Relaxed structures: Im-3m Na(100) on R-3m Sb(01-15)

9 cells of Na(100) on 5 of Sb(01-15), with [03-1] along [50-5-1]; the film is strained by +4.6% and −4.1% in the plane and +0.0% along its normal. The learned potential PET-MAD placed the film on the substrate, for up to three pairs of terminations. DFT then relaxed up to 6 Å on each side of the interface, with the rest of the substrate held and the rest of the film rigid, and the same atoms of each slab alone.

The interface (Na54Sb60), relaxed in r2SCAN+rVV10:
114
Lattice="-10.8241 -7.3031 0 10.8241 -7.3031 0 0 0 35.84" pbc="T T F"
Sb -4.328 -11.33 6.956
Sb 0.002 -11.33 6.956
Sb 4.332 -11.33 6.956
Sb -2.163 -4.027 6.956
Sb 2.167 -4.027 6.956
Sb -2.163 -13.11 7.667
Sb 2.167 -13.11 7.667
Sb -4.328 -5.806 7.667
Sb 0.002 -5.807 7.667
Sb 4.332 -5.807 7.667
Sb -6.499 -8.277 8.777
Sb -2.17 -8.277 8.777
Sb 2.16 -8.277 8.777
Sb 6.49 -8.277 8.777
Sb -0.005 -0.974 8.777
Sb -4.333 -10.05 9.518
Sb -0.004 -10.05 9.518
Sb 4.326 -10.05 9.518
Sb -2.168 -2.747 9.518
Sb 2.161 -2.747 9.518
Sb -2.171 -12.43 10.537
Sb 2.158 -12.43 10.537
Sb -4.336 -5.127 10.537
Sb -0.006 -5.127 10.537
Sb 4.323 -5.127 10.537
Sb -0.006 -14.217 11.317
Sb -6.5 -6.914 11.317
Sb -2.171 -6.914 11.317
Sb 2.159 -6.914 11.317
Sb 6.489 -6.914 11.317
Sb -4.3 -9.134 12.589
Sb 2.14 -1.813 12.606
Sb 4.348 -9.186 12.662
Sb 0.053 -9.13 12.749
Sb -2.225 -1.805 12.715
Sb 2.194 -10.97 13.434
Sb -2.142 -10.928 13.413
Sb -4.324 -3.675 13.442
Sb -0.036 -3.611 13.357
Sb 4.329 -3.574 13.375
Sb -0.077 -13.162 14.39
Sb -6.468 -5.912 14.377
Sb 2.181 -5.787 14.403
Sb 6.427 -5.75 14.446
Sb -2.047 -5.888 14.48
Sb -4.277 -7.683 15.08
Sb -8.682 -7.645 15.117
Sb 4.294 -7.614 15.121
Sb 8.578 -7.58 15.244
Sb 0.089 -7.657 15.303
Sb 0.06 -2.625 16.306
Sb -6.501 -9.632 16.38
Sb 2.331 -10.272 16.541
Sb -2.19 -10.023 16.476
Sb -4.337 -3.106 16.618
Sb 2.268 -4.268 16.983
Sb 0.073 -11.962 17.059
Sb 6.335 -4.31 17.135
Sb -6.456 -5.028 17.194
Sb -1.956 -4.661 17.211
Na 6.104 -7.395 17.562
Na 2.445 -7.205 17.763
Na -3.565 -7.365 18.005
Na -9.338 -7.54 18.159
Na -2.042 -1.512 18.229
Na -0.061 -9.129 18.572
Na -2.155 -12.612 19.058
Na 4.313 -9.914 19.186
Na 4.002 -2.971 19.442
Na 0.499 -3.415 19.577
Na -6.344 -6.733 20.105
Na -3.632 -4.09 20.06
Na 1.08 -12.003 20.384
Na -3.285 -9.707 20.354
Na -0.884 -6.409 20.41
Na 5.499 -5.863 20.617
Na 2.519 -8.306 21.293
Na 9.361 -7.875 21.274
Na -9.067 -7.937 22.242
Na 2.279 -5.265 22.312
Na 6.093 -8.646 22.489
Na 3.79 -11.63 22.642
Na -0.349 -9.312 22.569
Na -3.676 -6.805 22.588
Na -2.439 -12.327 22.736
Na -5.897 -9.964 22.749
Na -1.208 -3.645 22.772
Na 0.624 -12.057 24.692
Na -2.984 -9.623 24.692
Na 3.03 -8.811 24.692
Na 9.043 -8 24.692
Na -6.592 -7.189 24.692
Na -0.579 -6.377 24.692
Na 5.435 -5.566 24.692
Na -4.186 -3.943 24.692
Na 1.827 -3.131 24.692
Na -2.378 -12.464 26.743
Na 3.636 -11.652 26.743
Na -5.986 -10.029 26.743
Na 0.028 -9.218 26.743
Na 6.041 -8.406 26.743
Na -9.594 -7.595 26.743
Na -3.58 -6.783 26.743
Na 2.433 -5.972 26.743
Na -1.175 -3.538 26.743
Na 0.639 -12.058 28.898
Na -2.969 -9.624 28.898
Na 3.044 -8.812 28.898
Na 9.057 -8.001 28.898
Na -6.577 -7.189 28.898
Na -0.564 -6.378 28.898
Na 5.449 -5.566 28.898
Na -4.172 -3.943 28.898
Na 1.841 -3.132 28.898

The strained slab of Im-3m Na(100) alone (Na54), relaxed in r2SCAN+rVV10:
54
Lattice="-10.8241 -7.3031 0 10.8241 -7.3031 0 0 0 24" pbc="T T F"
Na -2.343 -12.486 6.77
Na 3.664 -11.658 6.762
Na -5.966 -10.025 6.768
Na 0.042 -9.216 6.763
Na 6.074 -8.434 6.784
Na -9.563 -7.61 6.769
Na -3.56 -6.779 6.768
Na 2.456 -5.977 6.764
Na -1.143 -3.546 6.768
Na 0.651 -12.062 8.911
Na -2.962 -9.634 8.908
Na 3.046 -8.826 8.909
Na 9.076 -8.016 8.924
Na -6.575 -7.19 8.925
Na -0.563 -6.383 8.923
Na 5.456 -5.569 8.903
Na -4.159 -3.96 8.933
Na 1.846 -3.141 8.931
Na -2.364 -12.474 10.963
Na 3.65 -11.65 10.977
Na -5.971 -10.042 10.966
Na 0.037 -9.23 10.968
Na 6.049 -8.403 10.957
Na -9.575 -7.594 10.973
Na -3.569 -6.804 10.972
Na 2.453 -5.991 10.963
Na -1.164 -3.546 10.98
Na 0.641 -12.067 13.032
Na -2.967 -9.633 13.032
Na 3.046 -8.821 13.032
Na 9.06 -8.01 13.032
Na -6.575 -7.198 13.032
Na -0.562 -6.387 13.032
Na 5.452 -5.575 13.032
Na -4.17 -3.953 13.032
Na 1.844 -3.141 13.032
Na -2.361 -12.473 15.082
Na 3.652 -11.662 15.082
Na -5.969 -10.039 15.082
Na 0.044 -9.228 15.082
Na 6.058 -8.416 15.082
Na -9.577 -7.605 15.082
Na -3.564 -6.793 15.082
Na 2.45 -5.982 15.082
Na -1.158 -3.547 15.082
Na 0.655 -12.068 17.238
Na -2.952 -9.633 17.238
Na 3.061 -8.822 17.238
Na 9.074 -8.011 17.238
Na -6.561 -7.199 17.238
Na -0.547 -6.388 17.238
Na 5.466 -5.576 17.238
Na -4.155 -3.953 17.238
Na 1.858 -3.142 17.238
